Relaxed structures from a DFT study of CHCCH adsorbed on Co/Si-terminated CoSi2(110)

They can include metastable forms and reference structures, such as a clean host or a free molecule. Learned potentials proposed many of the starting structures, and made any amorphous part.

A slab (C3Co30H2Si60), relaxed in rev-vdW-DF2 with the first 54 atoms held:
95
Lattice="11.3475 0 0 -3.7825 10.6985 0 0 0 22.5" pbc="T T F"
Co 0 0 6
Si 6.935 0.446 6
Si 9.456 1.337 6
Co 5.043 1.783 6
Si 0.63 2.229 6
Si 3.152 3.12 6
Co -1.261 3.566 6
Si 5.674 4.012 6
Si 8.195 4.904 6
Co 3.783 5.349 6
Si -0.63 5.795 6
Si 1.891 6.687 6
Co -2.522 7.132 6
Si 4.413 7.578 6
Si 6.935 8.47 6
Co 2.522 8.915 6
Si -1.891 9.361 6
Si 0.63 10.253 6
Si 1.261 0.446 7.891
Co 8.195 0.892 7.891
Si 3.783 1.337 7.891
Si 6.304 2.229 7.891
Co 1.891 2.675 7.891
Si 8.826 3.12 7.891
Si 0 4.012 7.891
Co 6.935 4.458 7.891
Si 2.522 4.904 7.891
Si 5.043 5.795 7.891
Co 0.63 6.241 7.891
Si 7.565 6.687 7.891
Si -1.261 7.578 7.891
Co 5.674 8.024 7.891
Si 1.261 8.47 7.891
Si 3.782 9.361 7.891
Co -0.63 9.807 7.891
Si 6.304 10.253 7.891
Co 0 0 9.783
Si 6.935 0.446 9.783
Si 9.456 1.337 9.783
Co 5.043 1.783 9.783
Si 0.63 2.229 9.783
Si 3.152 3.12 9.783
Co -1.261 3.566 9.783
Si 5.674 4.012 9.783
Si 8.195 4.904 9.783
Co 3.783 5.349 9.783
Si -0.63 5.795 9.783
Si 1.891 6.687 9.783
Co -2.522 7.132 9.783
Si 4.413 7.578 9.783
Si 6.935 8.47 9.783
Co 2.522 8.915 9.783
Si -1.891 9.361 9.783
Si 0.63 10.253 9.783
Co 8.17 0.894 11.625
Co 1.855 2.643 11.608
Co 6.973 4.468 11.594
Co 5.621 8.023 11.647
Si 1.221 0.435 11.702
Si 3.767 1.39 11.66
Si 6.303 2.256 11.681
Si 8.847 3.119 11.703
Si -0.008 4.011 11.706
Si 2.548 4.825 11.66
Si 5.068 5.775 11.679
Co 0.68 6.221 11.662
Si 7.553 6.709 11.68
Si -1.238 7.57 11.694
Si 1.258 8.463 11.691
Co -0.588 9.833 11.736
Si 6.273 10.254 11.694
Si 3.724 9.358 11.75
Co 4.983 1.992 13.547
Co 3.922 5.091 13.524
Si 2.072 6.456 13.525
Co 8.774 7.169 13.532
Si -1.994 9.377 13.46
Co 11.271 0.006 13.575
Si 6.9 0.518 13.556
Si 9.356 1.344 13.571
Si 0.621 2.236 13.564
Si 2.928 3.025 13.627
Co -1.256 3.591 13.561
Si 5.976 4.085 13.643
Si 8.211 4.921 13.571
Si -0.592 5.9 13.567
Si 4.401 7.473 13.586
Si 6.841 8.464 13.561
Co 2.405 8.848 13.648
Si 0.591 10.475 13.623
C 1.1 8.024 14.818
C 0.782 6.662 14.931
C 1.039 9.357 15.109
H 0.568 6.211 15.908
H 1.258 9.808 16.084

A slab (C3Co30H2Si60), relaxed in rev-vdW-DF2 with the first 54 atoms held:
95
Lattice="11.3475 0 0 -3.7825 10.6985 0 0 0 22.5" pbc="T T F"
Co 0 0 6
Si 6.935 0.446 6
Si 9.456 1.337 6
Co 5.043 1.783 6
Si 0.63 2.229 6
Si 3.152 3.12 6
Co -1.261 3.566 6
Si 5.674 4.012 6
Si 8.195 4.904 6
Co 3.783 5.349 6
Si -0.63 5.795 6
Si 1.891 6.687 6
Co -2.522 7.132 6
Si 4.413 7.578 6
Si 6.935 8.47 6
Co 2.522 8.915 6
Si -1.891 9.361 6
Si 0.63 10.253 6
Si 1.261 0.446 7.891
Co 8.195 0.892 7.891
Si 3.783 1.337 7.891
Si 6.304 2.229 7.891
Co 1.891 2.675 7.891
Si 8.826 3.12 7.891
Si 0 4.012 7.891
Co 6.935 4.458 7.891
Si 2.522 4.904 7.891
Si 5.043 5.795 7.891
Co 0.63 6.241 7.891
Si 7.565 6.687 7.891
Si -1.261 7.578 7.891
Co 5.674 8.024 7.891
Si 1.261 8.47 7.891
Si 3.782 9.361 7.891
Co -0.63 9.807 7.891
Si 6.304 10.253 7.891
Co 0 0 9.783
Si 6.935 0.446 9.783
Si 9.456 1.337 9.783
Co 5.043 1.783 9.783
Si 0.63 2.229 9.783
Si 3.152 3.12 9.783
Co -1.261 3.566 9.783
Si 5.674 4.012 9.783
Si 8.195 4.904 9.783
Co 3.783 5.349 9.783
Si -0.63 5.795 9.783
Si 1.891 6.687 9.783
Co -2.522 7.132 9.783
Si 4.413 7.578 9.783
Si 6.935 8.47 9.783
Co 2.522 8.915 9.783
Si -1.891 9.361 9.783
Si 0.63 10.253 9.783
Co 8.18 0.898 11.63
Co 1.919 2.654 11.613
Si 7.54 6.682 11.646
Co -0.647 9.767 11.642
Si 6.297 10.306 11.645
Si 1.26 0.431 11.686
Si 3.796 1.299 11.689
Si 6.287 2.214 11.688
Si 8.851 3.095 11.662
Si 0.011 3.983 11.676
Co 6.975 4.478 11.736
Si 2.509 4.889 11.666
Si 5.027 5.805 11.693
Co 0.602 6.235 11.723
Si -1.322 7.557 11.736
Co 5.657 8.058 11.688
Si 1.261 8.459 11.681
Si 3.756 9.383 11.684
Si 6.964 8.592 13.422
Co 0 0.023 13.549
Si 6.961 0.427 13.529
Si 9.447 1.311 13.523
Si 0.663 2.236 13.506
Co -1.234 3.511 13.534
Si 5.62 3.909 13.454
Co 3.746 5.237 13.517
Si -0.776 5.756 13.496
Si 1.976 6.694 13.544
Co 2.502 8.918 13.547
Si -1.907 9.345 13.544
Si 0.592 10.194 13.537
Co 5.028 1.709 13.574
Si 3.124 3.036 13.552
Co 8.637 7.113 13.636
Si 4.404 7.587 13.563
Si 8.184 4.651 13.744
C 6.92 6.862 14.747
C 5.551 6.918 14.9
C 7.949 5.956 15.092
H 5.129 6.368 15.757
H 8.482 5.912 16.047

A slab (C3Co30H2Si60), relaxed in rev-vdW-DF2 with the first 54 atoms held:
95
Lattice="11.3475 0 0 -3.7825 10.6985 0 0 0 22.5" pbc="T T F"
Co 0 0 6
Si 6.935 0.446 6
Si 9.456 1.337 6
Co 5.043 1.783 6
Si 0.63 2.229 6
Si 3.152 3.12 6
Co -1.261 3.566 6
Si 5.674 4.012 6
Si 8.195 4.904 6
Co 3.783 5.349 6
Si -0.63 5.795 6
Si 1.891 6.687 6
Co -2.522 7.132 6
Si 4.413 7.578 6
Si 6.935 8.47 6
Co 2.522 8.915 6
Si -1.891 9.361 6
Si 0.63 10.253 6
Si 1.261 0.446 7.891
Co 8.195 0.892 7.891
Si 3.783 1.337 7.891
Si 6.304 2.229 7.891
Co 1.891 2.675 7.891
Si 8.826 3.12 7.891
Si 0 4.012 7.891
Co 6.935 4.458 7.891
Si 2.522 4.904 7.891
Si 5.043 5.795 7.891
Co 0.63 6.241 7.891
Si 7.565 6.687 7.891
Si -1.261 7.578 7.891
Co 5.674 8.024 7.891
Si 1.261 8.47 7.891
Si 3.782 9.361 7.891
Co -0.63 9.807 7.891
Si 6.304 10.253 7.891
Co 0 0 9.783
Si 6.935 0.446 9.783
Si 9.456 1.337 9.783
Co 5.043 1.783 9.783
Si 0.63 2.229 9.783
Si 3.152 3.12 9.783
Co -1.261 3.566 9.783
Si 5.674 4.012 9.783
Si 8.195 4.904 9.783
Co 3.783 5.349 9.783
Si -0.63 5.795 9.783
Si 1.891 6.687 9.783
Co -2.522 7.132 9.783
Si 4.413 7.578 9.783
Si 6.935 8.47 9.783
Co 2.522 8.915 9.783
Si -1.891 9.361 9.783
Si 0.63 10.253 9.783
Co 8.213 0.871 11.642
Si 3.782 1.301 11.639
Si 6.327 2.203 11.643
Co 0.631 6.231 11.607
Co 5.674 8.012 11.608
Co -0.634 9.784 11.636
Si 1.261 0.447 11.681
Co 1.929 2.709 11.723
Si 8.82 3.118 11.678
Si -0.014 4.021 11.691
Co 6.883 4.465 11.728
Si 2.556 4.943 11.75
Si 7.569 6.707 11.693
Si -1.27 7.554 11.699
Si 1.276 8.467 11.684
Si 3.771 9.346 11.685
Si 6.33 10.233 11.698
Si 4.984 5.805 11.752
Si 6.898 0.427 13.504
Si 9.456 1.336 13.514
Co 5.04 1.775 13.471
Si 0.574 2.186 13.475
Si 8.268 4.929 13.465
Si 1.738 6.737 13.539
Si 4.497 7.714 13.543
Si -1.874 9.374 13.511
Si 0.659 10.252 13.516
Si 3.175 3.059 13.622
Co 10.083 3.564 13.557
Si 5.683 3.946 13.615
Si -0.587 5.822 13.581
Co -2.519 7.145 13.57
Si 6.886 8.438 13.577
Co 2.53 8.887 13.582
Co -3.774 10.674 13.567
Co 3.708 5.545 13.77
C 2.83 4.211 15.135
C 5.236 5.061 15.128
H 1.849 4.286 15.61
C 3.968 4.825 15.571
H 5.952 5.742 15.595

A slab (C3Co30H2Si60), relaxed in rev-vdW-DF2 with the first 54 atoms held:
95
Lattice="11.3475 0 0 -3.7825 10.6985 0 0 0 22.5" pbc="T T F"
Co 0 0 6
Si 6.935 0.446 6
Si 9.456 1.337 6
Co 5.043 1.783 6
Si 0.63 2.229 6
Si 3.152 3.12 6
Co -1.261 3.566 6
Si 5.674 4.012 6
Si 8.195 4.904 6
Co 3.783 5.349 6
Si -0.63 5.795 6
Si 1.891 6.687 6
Co -2.522 7.132 6
Si 4.413 7.578 6
Si 6.935 8.47 6
Co 2.522 8.915 6
Si -1.891 9.361 6
Si 0.63 10.253 6
Si 1.261 0.446 7.891
Co 8.195 0.892 7.891
Si 3.783 1.337 7.891
Si 6.304 2.229 7.891
Co 1.891 2.675 7.891
Si 8.826 3.12 7.891
Si 0 4.012 7.891
Co 6.935 4.458 7.891
Si 2.522 4.904 7.891
Si 5.043 5.795 7.891
Co 0.63 6.241 7.891
Si 7.565 6.687 7.891
Si -1.261 7.578 7.891
Co 5.674 8.024 7.891
Si 1.261 8.47 7.891
Si 3.782 9.361 7.891
Co -0.63 9.807 7.891
Si 6.304 10.253 7.891
Co 0 0 9.783
Si 6.935 0.446 9.783
Si 9.456 1.337 9.783
Co 5.043 1.783 9.783
Si 0.63 2.229 9.783
Si 3.152 3.12 9.783
Co -1.261 3.566 9.783
Si 5.674 4.012 9.783
Si 8.195 4.904 9.783
Co 3.783 5.349 9.783
Si -0.63 5.795 9.783
Si 1.891 6.687 9.783
Co -2.522 7.132 9.783
Si 4.413 7.578 9.783
Si 6.935 8.47 9.783
Co 2.522 8.915 9.783
Si -1.891 9.361 9.783
Si 0.63 10.253 9.783
Co 1.883 2.651 11.608
Co 0.6 6.223 11.634
Co 5.631 8.012 11.607
Co -0.592 9.81 11.587
Si 1.292 0.415 11.674
Si 3.791 1.346 11.683
Si 6.324 2.235 11.679
Si 8.847 3.139 11.733
Si -0.015 3.991 11.719
Co 6.965 4.496 11.711
Si 2.494 4.884 11.692
Si 5.006 5.793 11.696
Si 7.54 6.742 11.673
Si -1.251 7.598 11.678
Si 1.273 8.444 11.693
Si 3.763 9.356 11.697
Si 6.328 10.191 11.662
Co 8.256 0.908 11.761
Si 5.569 3.976 13.412
Si 6.862 0.406 13.484
Co 5.021 1.778 13.54
Si 0.681 2.11 13.534
Co -2.579 7.403 13.518
Si 4.406 7.545 13.547
Co -3.676 10.457 13.527
Si 9.608 1.138 13.626
Si 3.056 3.071 13.575
Co -1.252 3.539 13.624
Si 8.213 5.131 13.591
Co 3.72 5.318 13.566
Si -0.693 5.865 13.579
Si 1.786 6.635 13.566
Si 6.697 8.374 13.644
Co 2.512 8.867 13.56
Si -1.604 9.468 13.646
Si 0.638 10.232 13.562
C 9.453 2.278 15.129
C 8.661 3.392 15.06
C 7.711 4.318 15.197
H 10.133 2.099 15.971
H 6.923 4.375 15.95

A slab (C3Co30H2Si60), relaxed in rev-vdW-DF2 with the first 54 atoms held:
95
Lattice="11.3475 0 0 -3.7825 10.6985 0 0 0 22.5" pbc="T T F"
Co 0 0 6
Si 6.935 0.446 6
Si 9.456 1.337 6
Co 5.043 1.783 6
Si 0.63 2.229 6
Si 3.152 3.12 6
Co -1.261 3.566 6
Si 5.674 4.012 6
Si 8.195 4.904 6
Co 3.783 5.349 6
Si -0.63 5.795 6
Si 1.891 6.687 6
Co -2.522 7.132 6
Si 4.413 7.578 6
Si 6.935 8.47 6
Co 2.522 8.915 6
Si -1.891 9.361 6
Si 0.63 10.253 6
Si 1.261 0.446 7.891
Co 8.195 0.892 7.891
Si 3.783 1.337 7.891
Si 6.304 2.229 7.891
Co 1.891 2.675 7.891
Si 8.826 3.12 7.891
Si 0 4.012 7.891
Co 6.935 4.458 7.891
Si 2.522 4.904 7.891
Si 5.043 5.795 7.891
Co 0.63 6.241 7.891
Si 7.565 6.687 7.891
Si -1.261 7.578 7.891
Co 5.674 8.024 7.891
Si 1.261 8.47 7.891
Si 3.782 9.361 7.891
Co -0.63 9.807 7.891
Si 6.304 10.253 7.891
Co 0 0 9.783
Si 6.935 0.446 9.783
Si 9.456 1.337 9.783
Co 5.043 1.783 9.783
Si 0.63 2.229 9.783
Si 3.152 3.12 9.783
Co -1.261 3.566 9.783
Si 5.674 4.012 9.783
Si 8.195 4.904 9.783
Co 3.783 5.349 9.783
Si -0.63 5.795 9.783
Si 1.891 6.687 9.783
Co -2.522 7.132 9.783
Si 4.413 7.578 9.783
Si 6.935 8.47 9.783
Co 2.522 8.915 9.783
Si -1.891 9.361 9.783
Si 0.63 10.253 9.783
Co 8.179 0.852 11.642
Si 3.775 1.391 11.646
Co 1.875 2.681 11.63
Co 6.962 4.437 11.612
Si 1.236 8.464 11.648
Si 1.235 0.467 11.685
Si 6.303 2.214 11.686
Si 8.839 3.082 11.689
Si -0.017 3.997 11.687
Si 2.547 4.878 11.663
Si 5.054 5.767 11.676
Co 0.67 6.261 11.736
Si 7.551 6.672 11.664
Si -1.278 7.589 11.694
Co 5.645 8.018 11.719
Si 3.722 9.341 11.736
Co -0.646 9.841 11.687
Si 6.305 10.241 11.682
Si 0.66 10.374 13.423
Co 11.327 0.001 13.547
Si 6.92 0.432 13.544
Si 9.417 1.278 13.538
Co 5.043 1.807 13.547
Si 0.656 2.208 13.528
Si 3.143 3.096 13.523
Si 5.707 4.02 13.507
Co 3.809 5.296 13.534
Si -0.687 5.694 13.453
Co 8.786 7.02 13.515
Si 4.274 7.542 13.5
Si 7.014 8.475 13.546
Co 10.072 3.493 13.573
Si 8.165 4.819 13.554
Co 2.336 8.898 13.637
Si -1.899 9.367 13.564
Si 1.881 6.439 13.741
C 0.618 8.648 14.748
C -0.749 8.707 14.905
C 1.647 7.741 15.092
H -1.17 8.159 15.763
H 2.181 7.694 16.047
